Relaxed crystal structures

NaHfVSe4 (Cm), relaxed in r2SCAN+rVV10:
{"group": "Cm", "cell": {"a": 14.481, "b": 3.716, "c": 6.392, "beta": 97.02}, "sites": [["Na", "2a", 0, 0, 0], ["Hf", "2a", 0.2513, 0, 0.4097], ["V", "2a", 0.7491, 0, 0.8925], ["Se", "2a", 0.1438, 0, 0.7122], ["Se", "2a", 0.3519, 0, 0.0845], ["Se", "2a", 0.6445, 0, 0.2], ["Se", "2a", 0.8601, 0, 0.5989]]}

NaMnSe2 (P3m1), relaxed in r2SCAN+rVV10:
{"group": "P3m1", "cell": {"a": 3.948, "c": 7.253}, "sites": [["Na", "1a", 0, 0, 0], ["Mn", "1b", "1/3", "2/3", 0.4317], ["Se", "1b", "1/3", "2/3", 0.7533], ["Se", "1c", "2/3", "1/3", 0.2796]]}

NaFeSe2 (I-42d), relaxed in r2SCAN+rVV10:
{"group": "I-42d", "cell": {"a": 6.485, "c": 9.828}, "sites": [["Na", "4a", 0, 0, 0], ["Fe", "4b", 0, 0, 0.5], ["Se", "8d", 0.316, 0.25, 0.125]]}

NaLiMnSe2 (P3m1), relaxed in r2SCAN+rVV10:
{"group": "P3m1", "cell": {"a": 4.197, "c": 6.99}, "sites": [["Na", "1a", 0, 0, 0], ["Mn", "1b", "1/3", "2/3", 0.4046], ["Li", "1c", "2/3", "1/3", 0.6708], ["Se", "1b", "1/3", "2/3", 0.7608], ["Se", "1c", "2/3", "1/3", 0.2818]]}

KNaFe2Se4 (I-4), relaxed in r2SCAN+rVV10:
{"group": "I-4", "cell": {"a": 6.893, "c": 9.008}, "sites": [["Na", "2a", 0, 0, 0], ["K", "2c", 0, 0.5, 0.25], ["Fe", "2b", 0, 0, 0.5], ["Fe", "2d", 0, 0.5, 0.75], ["Se", "8g", 0.3333, 0.236, 0.1113]]}

NaLiFe2Se4 (I-4), relaxed in r2SCAN+rVV10:
{"group": "I-4", "cell": {"a": 6.124, "c": 10.404}, "sites": [["Li", "2a", 0, 0, 0], ["Na", "2c", 0, 0.5, 0.25], ["Fe", "2b", 0, 0, 0.5], ["Fe", "2d", 0, 0.5, 0.75], ["Se", "8g", 0.2985, 0.2355, 0.116]]}

Na2Fe2Se3S (C2), relaxed in r2SCAN+rVV10:
{"group": "I2", "cell": {"a": 9.736, "b": 6.419, "c": 6.38, "beta": 88.53}, "sites": [["Na", "4c", 0.8847, 0.005, 0.758], ["Fe", "4c", 0.879, 0.4865, 0.2441], ["S", "2a", 0, 0.3137, 0], ["Se", "2b", 0, 0.6727, 0.5], ["Se", "4c", 0.7497, 0.2376, 0.4365]]}

NaFeSe2 (C2/c), relaxed in r2SCAN+rVV10:
{"group": "C2/c", "cell": {"a": 7.844, "b": 9.994, "c": 5.789, "beta": 123.03}, "sites": [["Na", "4e", 0, 0.3754, 0.25], ["Fe", "4e", 0, -0.0069, 0.25], ["Se", "8f", 0.206, 0.1287, 0.1616]]}

NaFeSe2 (Fdd2), relaxed in r2SCAN+rVV10:
{"group": "Fdd2", "cell": {"a": 8.451, "b": 9.922, "c": 9.326}, "sites": [["Na", "8a", 0, 0, 0], ["Fe", "8a", 0, 0, 0.4232], ["Se", "16b", 0.0202, 0.214, 0.5344]]}
